Relaxed structures: Pm-3m ZrRu(100) on F-43m ZnTe(110)

12 cells of ZrRu(100) on 5 of ZnTe(110), with [01-3] along [1-11]; the film is strained by +4.5% and −1.4% in the plane and −0.6% along its normal. The learned potential PET-MAD placed the film on the substrate, for up to three pairs of terminations. DFT then relaxed up to 6 Å on each side of the interface, with the rest of the substrate held and the rest of the film rigid, and the same atoms of each slab alone.

The strained slab of Pm-3m ZrRu(100) alone (48 Ru and 48 Zr atoms), relaxed in r2SCAN+rVV10:
96
Lattice="-8.606 6.0853 0 -4.303 -12.1707 0 0 0 24" pbc="T T F"
Ru -3.372 -9.121 6.568
Ru -6.598 -8.095 6.568
Ru -9.828 -7.084 6.57
Ru -2.297 -6.071 6.566
Ru -5.519 -5.058 6.569
Ru -8.745 -4.05 6.568
Ru -1.214 -3.023 6.568
Ru -4.447 -2.019 6.568
Ru -7.672 -1.001 6.566
Ru -0.137 0.012 6.57
Ru -3.363 1.026 6.567
Ru -6.591 2.046 6.567
Zr -5.52 -10.129 7.817
Zr -4.443 -7.086 7.818
Zr -7.671 -6.072 7.821
Zr -10.899 -5.057 7.822
Zr -3.368 -4.043 7.818
Zr -6.596 -3.029 7.818
Zr -9.823 -2.014 7.813
Zr -2.292 -1 7.818
Zr -5.52 0.014 7.815
Zr -8.747 1.028 7.814
Zr -4.443 3.057 7.816
Zr -7.67 4.071 7.822
Ru -3.368 -9.114 9.551
Ru -6.595 -8.1 9.552
Ru -9.822 -7.086 9.553
Ru -2.292 -6.071 9.551
Ru -5.519 -5.057 9.553
Ru -8.747 -4.042 9.552
Ru -1.217 -3.029 9.552
Ru -4.444 -2.014 9.551
Ru -7.672 -1 9.55
Ru -0.142 0.014 9.554
Ru -3.369 1.028 9.551
Ru -6.595 2.042 9.551
Zr -5.52 -10.128 11.065
Zr -4.444 -7.085 11.065
Zr -7.671 -6.071 11.066
Zr -10.898 -5.057 11.067
Zr -3.368 -4.043 11.065
Zr -6.596 -3.028 11.065
Zr -9.823 -2.014 11.063
Zr -2.293 -1 11.065
Zr -5.52 0.014 11.064
Zr -8.747 1.028 11.064
Zr -4.444 3.057 11.065
Zr -7.671 4.071 11.067
Ru -3.368 -9.114 12.716
Ru -6.596 -8.1 12.716
Ru -9.823 -7.086 12.716
Ru -2.293 -6.071 12.716
Ru -5.52 -5.057 12.716
Ru -8.747 -4.043 12.716
Ru -1.217 -3.029 12.716
Ru -4.444 -2.015 12.716
Ru -7.671 -1 12.716
Ru -0.141 0.014 12.716
Ru -3.368 1.028 12.716
Ru -6.596 2.042 12.716
Zr -5.515 -10.125 14.309
Zr -4.439 -7.083 14.309
Zr -7.667 -6.068 14.309
Zr -10.894 -5.054 14.309
Zr -3.364 -4.04 14.309
Zr -6.591 -3.026 14.309
Zr -9.818 -2.011 14.309
Zr -2.288 -0.997 14.309
Zr -5.515 0.017 14.309
Zr -8.742 1.031 14.309
Zr -4.439 3.06 14.309
Zr -7.667 4.074 14.309
Ru -3.369 -9.117 16.005
Ru -6.596 -8.102 16.005
Ru -9.823 -7.088 16.005
Ru -2.293 -6.074 16.005
Ru -5.52 -5.06 16.005
Ru -8.747 -4.045 16.005
Ru -1.217 -3.031 16.005
Ru -4.444 -2.017 16.005
Ru -7.672 -1.003 16.005
Ru -0.141 0.011 16.005
Ru -3.369 1.026 16.005
Ru -6.596 2.04 16.005
Zr -5.517 -10.122 17.488
Zr -4.441 -7.079 17.488
Zr -7.668 -6.065 17.488
Zr -10.896 -5.051 17.488
Zr -3.365 -4.036 17.488
Zr -6.593 -3.022 17.488
Zr -9.82 -2.008 17.488
Zr -2.29 -0.994 17.488
Zr -5.517 0.021 17.488
Zr -8.744 1.035 17.488
Zr -4.441 3.063 17.488
Zr -7.668 4.078 17.488

The interface (48 Ru, 45 Te, 45 Zn and 48 Zr atoms), relaxed in r2SCAN+rVV10:
186
Lattice="-8.606 6.0853 0 -4.303 -12.1707 0 0 0 44.8" pbc="T T F"
Te -6.458 -7.771 6.975
Te -10.761 -1.686 6.975
Te -6.458 -1.685 6.975
Te -2.155 -1.686 6.975
Te -6.458 4.4 6.975
Zn -8.611 -6.551 7.703
Zn -4.308 -6.551 7.703
Zn -8.611 -0.466 7.703
Zn -4.308 -0.466 7.703
Zn -8.611 5.62 7.703
Zn -6.456 -9.112 9.236
Zn -10.759 -3.026 9.236
Zn -6.456 -3.026 9.236
Zn -2.153 -3.026 9.236
Zn -6.456 3.059 9.236
Te -4.306 -10.643 9.341
Te -8.609 -4.557 9.341
Te -4.306 -4.557 9.341
Te -8.609 1.528 9.341
Te -4.306 1.528 9.341
Te -6.454 -7.624 11.444
Te -10.757 -1.538 11.444
Te -6.454 -1.538 11.444
Te -2.151 -1.538 11.444
Te -6.454 4.547 11.444
Zn -8.605 -6.096 11.488
Zn -4.302 -6.096 11.488
Zn -8.605 -0.011 11.488
Zn -4.302 -0.011 11.488
Zn -8.605 6.075 11.488
Te -4.303 -10.649 13.61
Zn -6.454 -9.128 13.61
Te -8.606 -4.564 13.61
Te -4.303 -4.564 13.61
Zn -10.757 -3.043 13.61
Zn -6.454 -3.043 13.61
Zn -2.151 -3.043 13.61
Te -8.606 1.521 13.61
Te -4.303 1.521 13.61
Zn -6.455 3.043 13.61
Te -6.454 -7.607 15.762
Zn -8.606 -6.085 15.762
Zn -4.303 -6.085 15.762
Te -10.757 -1.521 15.762
Te -6.455 -1.521 15.762
Te -2.151 -1.521 15.762
Zn -8.606 0 15.762
Zn -4.303 0 15.762
Zn 0 0 15.762
Te -6.455 4.564 15.762
Te -4.303 -10.649 17.913
Zn -6.454 -9.128 17.913
Te -8.606 -4.564 17.913
Te -4.303 -4.564 17.913
Zn -10.757 -3.043 17.913
Zn -6.454 -3.043 17.913
Zn -2.151 -3.043 17.913
Te -8.606 1.521 17.913
Te -4.303 1.521 17.913
Zn -6.455 3.043 17.913
Zn -8.611 -6.207 19.938
Zn -4.262 -6.109 20.048
Te -10.706 -1.486 20.008
Te -2.169 -1.434 20.038
Zn -8.553 -0.014 20.049
Zn -8.562 6.043 20.015
Te -6.442 -7.64 20.073
Te -6.41 -1.549 20.136
Te -6.459 4.492 20.103
Zn -4.334 0.102 20.176
Te -4.269 -10.48 22.006
Te -8.625 -4.652 22.002
Zn -6.348 -3.323 22.102
Zn -10.621 -2.96 22.139
Zn -2.137 -2.956 22.133
Te -8.678 1.476 22.196
Zn -6.5 2.92 22.222
Zn -6.563 -9.162 22.258
Te -4.117 -4.688 22.267
Te -4.379 1.388 22.509
Te -6.584 -7.424 24.275
Zn -8.764 -5.776 24.371
Zn -12.435 -4.888 24.469
Te -2.268 -1.411 24.59
Te -10.103 -2.128 24.677
Te -7.056 3.942 24.686
Zn -2.989 -4.486 24.833
Te -6.381 -3.096 24.784
Zn -5.725 -0.024 24.83
Zn -8.697 0.774 24.813
Zr -9.484 -7.171 26.73
Zr -5.439 -5.298 26.67
Zr -8.605 -4.089 26.685
Zr -4.286 -2.302 26.746
Zr -7.556 -1.186 26.695
Zr -9.638 2.85 26.657
Zr -8.581 5.729 26.708
Zr -11.783 -3.373 26.82
Zr -10.76 -0.175 26.808
Zr -3.183 0.647 26.774
Zr -6.492 1.896 26.796
Zr -6.378 -8.386 26.908
Ru -5.315 -0.225 28.337
Ru -4.251 2.802 28.327
Ru -5.354 -10.425 28.371
Ru -4.278 -7.342 28.354
Ru -7.463 -6.313 28.355
Ru -10.712 -5.304 28.355
Ru -3.228 -4.283 28.375
Ru -6.434 -3.276 28.383
Ru -9.662 -2.243 28.413
Ru -2.13 -1.246 28.391
Ru -8.573 0.802 28.369
Ru -7.495 3.82 28.405
Zr -6.415 -8.356 30.041
Zr -9.632 -7.333 29.982
Zr -5.345 -5.307 29.977
Zr -8.562 -4.284 29.984
Zr -11.794 -3.28 30.018
Zr -4.274 -2.269 29.992
Zr -7.487 -1.244 29.976
Zr -10.726 -0.233 30.007
Zr -3.191 0.772 30
Zr -6.413 1.8 30.002
Zr -9.652 2.801 29.983
Zr -8.562 5.841 29.992
Ru -5.339 -10.383 31.588
Ru -4.266 -7.334 31.588
Ru -7.49 -6.321 31.585
Ru -10.715 -5.31 31.585
Ru -3.197 -4.295 31.587
Ru -6.416 -3.276 31.586
Ru -9.641 -2.262 31.594
Ru -2.114 -1.253 31.59
Ru -5.339 -0.232 31.578
Ru -8.566 0.781 31.584
Ru -4.265 2.805 31.581
Ru -7.483 3.823 31.592
Zr -6.415 -8.35 33.236
Zr -9.642 -7.336 33.236
Zr -5.339 -5.307 33.236
Zr -8.567 -4.293 33.236
Zr -11.794 -3.279 33.236
Zr -4.264 -2.265 33.236
Zr -7.491 -1.25 33.236
Zr -10.718 -0.236 33.236
Zr -3.188 0.778 33.236
Zr -6.415 1.792 33.236
Zr -9.642 2.807 33.236
Zr -8.567 5.849 33.236
Ru -5.34 -10.382 34.765
Ru -4.265 -7.339 34.765
Ru -7.492 -6.325 34.765
Ru -10.719 -5.311 34.765
Ru -3.189 -4.296 34.765
Ru -6.416 -3.282 34.765
Ru -9.643 -2.268 34.765
Ru -2.113 -1.254 34.765
Ru -5.34 -0.24 34.765
Ru -8.568 0.775 34.765
Ru -4.265 2.803 34.765
Ru -7.492 3.817 34.765
Zr -6.416 -8.357 36.532
Zr -9.644 -7.343 36.532
Zr -5.341 -5.314 36.532
Zr -8.568 -4.3 36.532
Zr -11.795 -3.286 36.532
Zr -4.265 -2.271 36.532
Zr -7.492 -1.257 36.532
Zr -10.719 -0.243 36.532
Zr -3.189 0.771 36.532
Zr -6.417 1.785 36.532
Zr -9.644 2.8 36.532
Zr -8.568 5.842 36.532
Ru -5.341 -10.386 37.788
Ru -4.265 -7.344 37.788
Ru -7.492 -6.329 37.788
Ru -10.719 -5.315 37.788
Ru -3.189 -4.301 37.788
Ru -6.416 -3.287 37.788
Ru -9.644 -2.272 37.788
Ru -2.113 -1.258 37.788
Ru -5.341 -0.244 37.788
Ru -8.568 0.77 37.788
Ru -4.265 2.799 37.788
Ru -7.492 3.813 37.788

The strained slab of Pm-3m ZrRu(100) alone (48 Ru and 48 Zr atoms), relaxed in r2SCAN+rVV10:
96
Lattice="-8.606 6.0853 0 -4.303 -12.1707 0 0 0 24" pbc="T T F"
Zr -6.37 -8.38 6.556
Zr -9.601 -7.368 6.559
Zr -5.297 -5.342 6.555
Zr -8.525 -4.323 6.556
Zr -11.749 -3.308 6.554
Zr -4.222 -2.302 6.557
Zr -7.45 -1.286 6.556
Zr -10.676 -0.271 6.552
Zr -3.145 0.745 6.558
Zr -6.376 1.755 6.559
Zr -9.604 2.769 6.556
Zr -8.525 5.818 6.557
Ru -5.3 -10.409 8.016
Ru -4.224 -7.365 8.015
Ru -7.451 -6.351 8.015
Ru -10.676 -5.336 8.015
Ru -3.148 -4.322 8.015
Ru -6.374 -3.308 8.017
Ru -9.599 -2.294 8.015
Ru -2.073 -1.28 8.016
Ru -5.299 -0.265 8.017
Ru -8.524 0.749 8.015
Ru -4.225 2.777 8.017
Ru -7.448 3.793 8.016
Zr -6.378 -8.38 9.715
Zr -9.606 -7.366 9.716
Zr -5.301 -5.338 9.714
Zr -8.528 -4.324 9.715
Zr -11.757 -3.31 9.713
Zr -4.227 -2.295 9.716
Zr -7.453 -1.281 9.715
Zr -10.681 -0.267 9.713
Zr -3.151 0.748 9.715
Zr -6.378 1.762 9.716
Zr -9.605 2.776 9.714
Zr -8.53 5.819 9.714
Ru -5.306 -10.412 11.278
Ru -4.23 -7.369 11.277
Ru -7.457 -6.354 11.278
Ru -10.685 -5.34 11.278
Ru -3.154 -4.326 11.277
Ru -6.381 -3.312 11.278
Ru -9.609 -2.298 11.277
Ru -2.078 -1.284 11.278
Ru -5.306 -0.269 11.278
Ru -8.533 0.745 11.277
Ru -4.23 2.774 11.278
Ru -7.457 3.788 11.277
Zr -6.385 -8.384 12.941
Zr -9.612 -7.37 12.941
Zr -5.309 -5.342 12.941
Zr -8.537 -4.327 12.941
Zr -11.764 -3.313 12.941
Zr -4.234 -2.299 12.941
Zr -7.461 -1.285 12.941
Zr -10.688 -0.271 12.941
Zr -3.158 0.744 12.941
Zr -6.385 1.758 12.941
Zr -9.612 2.772 12.941
Zr -8.537 5.815 12.941
Ru -5.31 -10.416 14.47
Ru -4.234 -7.374 14.47
Ru -7.462 -6.359 14.47
Ru -10.689 -5.345 14.47
Ru -3.159 -4.331 14.47
Ru -6.386 -3.317 14.47
Ru -9.613 -2.303 14.47
Ru -2.083 -1.288 14.47
Ru -5.31 -0.274 14.47
Ru -8.537 0.74 14.47
Ru -4.234 2.769 14.47
Ru -7.462 3.783 14.47
Zr -6.386 -8.391 16.237
Zr -9.614 -7.377 16.237
Zr -5.311 -5.349 16.237
Zr -8.538 -4.334 16.237
Zr -11.765 -3.32 16.237
Zr -4.235 -2.306 16.237
Zr -7.462 -1.292 16.237
Zr -10.689 -0.277 16.237
Zr -3.159 0.737 16.237
Zr -6.386 1.751 16.237
Zr -9.614 2.765 16.237
Zr -8.538 5.808 16.237
Ru -5.311 -10.421 17.493
Ru -4.235 -7.378 17.493
Ru -7.462 -6.364 17.493
Ru -10.689 -5.35 17.493
Ru -3.159 -4.335 17.493
Ru -6.386 -3.321 17.493
Ru -9.614 -2.307 17.493
Ru -2.083 -1.293 17.493
Ru -5.311 -0.279 17.493
Ru -8.538 0.736 17.493
Ru -4.235 2.764 17.493
Ru -7.462 3.778 17.493
